Relaxed crystal structures

TiH2 (I4/mmm), relaxed in PBE:
{"group": "I4/mmm", "cell": {"a": 3.207, "c": 4.192}, "sites": [["Ti", "2a", 0, 0, 0], ["H", "4d", 0, 0.5, 0.25]]}

Ti2VH6 (I4/mmm), relaxed in PBE:
{"group": "I4/mmm", "cell": {"a": 3.096, "c": 12.872}, "sites": [["V", "2a", 0, 0, 0], ["Ti", "4e", 0, 0, 0.338], ["H", "4d", 0, 0.5, 0.25], ["H", "8g", 0, 0.5, 0.077]]}

TiFeH2 (Cmmm), relaxed in PBE:
{"group": "Cmmm", "cell": {"a": 7.015, "b": 6.152, "c": 2.809}, "sites": [["Ti", "4h", 0.2203, 0, 0.5], ["Fe", "4i", 0, 0.2895, 0], ["H", "4e", 0.25, 0.25, 0], ["H", "2c", 0.5, 0, 0.5], ["H", "2a", 0, 0, 0]]}

TiFeH2 (Cmmm), no spin, relaxed in PBE:
{"group": "Cmmm", "cell": {"a": 6.983, "b": 6.115, "c": 2.793}, "sites": [["Ti", "4h", 0.2174, 0, 0.5], ["Fe", "4i", 0, 0.2939, 0], ["H", "4e", 0.25, 0.25, 0], ["H", "2c", 0.5, 0, 0.5], ["H", "2a", 0, 0, 0]]}

TiBH (R-3m), relaxed in PBE:
{"group": "R-3m", "cell": {"a": 3.04, "c": 17.709}, "sites": [["Ti", "6c", 0, 0, 0.0897], ["B", "6c", 0, 0, 0.3356], ["H", "6c", 0, 0, 0.1974]]}

TiH (P42/mmc), relaxed in PBE:
{"group": "P4_2/mmc", "cell": {"a": 2.95, "c": 4.595}, "sites": [["Ti", "2c", 0, 0.5, 0], ["H", "2e", 0, 0, 0.25]]}

Ti2CrH6 (I4/mmm), relaxed in PBE:
{"group": "I4/mmm", "cell": {"a": 3.023, "c": 13.068}, "sites": [["Cr", "2a", 0, 0, 0], ["Ti", "4e", 0, 0, 0.3404], ["H", "4d", 0, 0.5, 0.25], ["H", "8g", 0, 0.5, 0.0727]]}

Ti5B6H6 (P-6m2), relaxed in PBE:
{"group": "P-6m2", "cell": {"a": 3.055, "c": 15.263}, "sites": [["Ti", "1a", 0, 0, 0], ["Ti", "2g", 0, 0, 0.2078], ["Ti", "2h", "1/3", "2/3", 0.3907], ["B", "2h", "1/3", "2/3", 0.1045], ["B", "2i", "2/3", "1/3", 0.1065], ["B", "1b", 0, 0, 0.5], ["B", "1f", "2/3", "1/3", 0.5], ["H", "2g", 0, 0, 0.3393], ["H", "2h", "1/3", "2/3", 0.2647], ["H", "2i", "2/3", "1/3", 0.3466]]}

Ti2VB3H3 (P-3m1), relaxed in PBE:
{"group": "P-3m1", "cell": {"a": 3.03, "c": 17.207}, "sites": [["V", "2c", 0, 0, 0.0864], ["Ti", "2c", 0, 0, 0.2656], ["Ti", "2d", "1/3", "2/3", 0.4223], ["B", "2d", "1/3", "2/3", 0.0002], ["B", "2d", "1/3", "2/3", 0.1747], ["B", "2d", "1/3", "2/3", 0.8232], ["H", "2c", 0, 0, 0.3805], ["H", "2d", "1/3", "2/3", 0.3139], ["H", "2d", "1/3", "2/3", 0.5358]]}

TiBH (P63/mmc), relaxed in PBE:
{"group": "P6_3/mmc", "cell": {"a": 3.037, "c": 11.834}, "sites": [["Ti", "4f", "1/3", "2/3", 0.1157], ["B", "2b", 0, 0, 0.25], ["B", "2d", "1/3", "2/3", 0.75], ["H", "4f", "1/3", "2/3", 0.9544]]}
